Relaxed crystal structures

SbAsS3 (Pnma), relaxed in HSE06+D3:
{"group": "Pnma", "cell": {"a": 11.094, "b": 3.666, "c": 10.883}, "sites": [["Sb", "4c", 0.1761, 0.25, 0.0182], ["As", "4c", 0.0449, 0.25, 0.6292], ["S", "4c", 0.119, 0.25, 0.4369], ["S", "4c", 0.3197, 0.25, 0.1985], ["S", "4c", 0.4343, 0.25, 0.6254]]}
